Relaxed structures: amorphous Hf40Ta35La25 oxide

A learned potential made each cell by melting and quenching, and DFT then relaxed it at 0 K.

A cell of the glass, with its volume free (Hf13La9O67Ta11), relaxed in r2SCAN+rVV10:
100
Lattice="11.079 0 0 0 11.079 0 0 0 11.079" pbc="T T T"
O 9.795 4.267 0.068
Hf 5.472 5.819 0.14
Hf 7.719 2.781 0.244
O 9.569 6.876 0.453
O 1.489 3.673 0.639
O 7.333 4.811 0.561
O 3.795 1.084 0.667
O 9.775 9.877 0.873
O 6.78 0.996 1.158
O 4.616 7.309 1.268
O 0.903 0.706 1.484
La 6.603 8.772 1.54
Ta 2.879 4.762 1.555
Ta 8.88 5.598 1.567
O 2.039 6.487 1.614
La 10.666 2.664 1.794
O 4.922 4.652 1.941
Ta 3.023 8.271 1.925
O 1.272 9.235 1.912
O 4.169 9.79 2.058
O 8.302 2.98 2.169
Ta 10.791 10.42 2.32
O 10.385 5.05 2.516
O 3.084 3.016 2.644
O 7.765 6.668 2.671
La 3.174 0.638 2.912
O 9.544 0.702 3.088
Hf 7.208 1.519 3.245
O 5.187 1.813 3.346
O 10.229 8.842 3.429
O 2.989 5.168 3.639
Ta 4.663 3.744 3.71
O 5.834 8.107 3.723
O 2.964 8.111 3.791
O 6.802 10.61 3.775
O 0.203 2.712 3.968
O 6.671 3.466 4.131
O 0.583 10.895 4.268
O 5.24 5.53 4.532
Hf 7.037 6.553 4.592
La 0.037 5.05 4.691
O 8.696 5.366 4.774
Hf 10.378 1.351 5.035
Hf 3.495 6.649 4.956
Ta 5.927 9.502 5.036
O 8.197 1.585 5.212
Ta 10.754 9.26 5.195
O 4.286 10.482 5.185
O 3.88 3.209 5.484
O 1.617 6.522 5.613
O 7.575 8.211 5.553
Hf 7.871 3.771 5.689
O 9.856 3.313 6.029
O 9.54 10.425 6.046
O 4.922 7.8 6.141
O 10.087 7.76 6.169
O 1.247 9.206 6.218
O 1.361 3.949 6.369
O 0.778 1.306 6.624
O 6.866 5.378 6.596
O 6.744 10.209 6.716
La 2.694 10.798 6.869
O 6.744 2.645 7.025
Ta 3.095 3.845 7.097
O 3.722 5.596 7.082
Hf 7.653 0.793 7.257
Hf 8.584 8.762 7.367
Hf 0.002 2.962 7.625
Hf 5.562 6.623 7.662
La 0.951 7.236 7.654
O 9.457 1.565 7.862
O 4.238 2.77 8.212
O 7.237 7.583 8.18
O 2.813 8.833 8.167
O 10.492 4.818 8.379
O 8.625 10.456 8.644
O 9.892 7.939 8.743
Ta 6.087 3.192 8.783
O 1.844 3.557 8.758
O 6.513 1.125 8.976
O 5.89 5.106 9.152
O 3.766 11.039 9.23
O 7.919 3.461 9.343
La 8.47 5.962 9.441
O 4.701 7.341 9.376
Ta 9.895 0.589 9.526
O 11.052 2.243 9.617
Ta 3.927 9.044 9.691
O 0.397 10.68 9.667
O 1.034 6.407 9.899
Hf 0.532 4.562 10.099
La 2.089 1.367 10.365
O 5.551 9.733 10.623
Hf 5.422 0.647 10.731
O 5.732 2.801 10.653
La 0.176 8.382 10.847
O 3.587 5.052 10.916
O 9.131 1.321 11.05
O 6.918 7.195 11.011
O 2.646 8.776 10.966

A cell of the glass, with its volume free (Hf13La9O67Ta11), relaxed in r2SCAN+rVV10:
100
Lattice="11.0545 0 0 0 11.0545 0 0 0 11.0545" pbc="T T T"
O 1.339 8.162 0.102
Hf 1.967 3.681 0.221
O 4.394 7.7 0.382
O 10.003 6.831 0.461
O 3.998 2.692 0.589
La 8.665 8.652 0.634
Ta 5.899 6.591 0.682
Ta 0.814 6.509 1.045
Ta 1.273 9.89 1.005
O 0.077 3.064 1.1
O 8.799 1.851 1.244
La 9.081 4.565 1.242
O 2.577 5.433 1.206
La 4.818 9.904 1.404
O 6.761 0.356 1.46
O 0.903 0.716 1.479
O 6.591 8.234 1.746
O 6.837 5.606 2.019
O 10.651 9.412 1.957
O 10.975 5.36 2.27
O 2.579 9.673 2.314
O 2.262 3.104 2.41
Hf 4.34 2.666 2.631
O 4.292 0.68 2.761
O 1.566 7.244 2.836
O 6.469 2.686 2.87
Ta 0.653 2.061 2.996
Hf 7.964 1.114 3.118
O 4.653 4.57 3.225
Hf 2.978 5.691 3.177
O 10.089 0.76 3.269
O 8.161 10.149 3.305
O 4.148 7.246 3.388
O 8.628 4.636 3.572
Hf 6.695 4.527 3.833
Ta 10.01 9.742 3.858
O 4.775 9.6 3.981
O 9.262 8.018 4.058
O 10.902 3.308 4.162
Hf 2.853 8.667 4.15
O 1.537 1.126 4.278
La 6.715 8.25 4.295
O 0.834 9.401 4.43
La 10.489 5.953 4.485
O 6.419 0.564 4.612
O 3.895 2.269 4.628
Ta 4.444 0.408 4.708
O 1.898 5.296 4.804
O 8.485 1.984 4.94
O 6.413 6.099 5.184
O 2.971 10.466 5.495
O 6.292 3.591 5.679
O 9.989 10.481 5.716
O 3.084 7.714 5.911
Hf 0.966 10.945 5.86
Hf 10.031 2.934 5.951
Hf 6.915 1.75 6.235
O 0.371 6.986 6.388
O 9.818 4.777 6.458
O 4.932 1.001 6.587
O 0.502 1.799 6.601
Ta 2.107 6.213 6.595
O 3.862 5.055 6.724
O 7.226 8.505 6.719
La 2.791 2.991 6.881
Hf 5.826 5.216 6.901
O 1.276 4.531 7.332
O 8.484 2.633 7.385
O 7.163 0.359 7.718
O 0.874 10.538 7.821
O 7.597 5.424 8.109
O 5.41 6.831 8.16
La 9.373 10.491 8.184
O 5.887 3.431 8.284
O 3.512 10.106 8.346
Hf 5.197 0.125 8.416
O 1.934 6.798 8.443
Ta 7.016 7.901 8.442
La 10.652 6.058 8.509
O 3.635 1.573 8.815
Ta 7.995 3.702 8.893
O 8.912 8.266 8.899
O 5.976 9.313 9.165
Hf 2.072 0.265 9.258
La 3.545 8.002 9.291
O 3.196 4.014 9.561
O 9.085 1.72 9.691
O 9.427 4.421 9.788
O 1.228 2.077 10.007
Ta 4.834 3.279 10.001
O 5.715 1.146 10.121
O 8.261 10.553 10.423
O 0.194 10.671 10.37
O 7.159 7.045 10.456
O 7.11 3.163 10.565
O 0.826 5.224 10.607
O 5.304 4.995 10.777
Ta 7.496 1.141 10.949
O 2.835 10.389 10.874
Hf 10.636 1.477 11.007
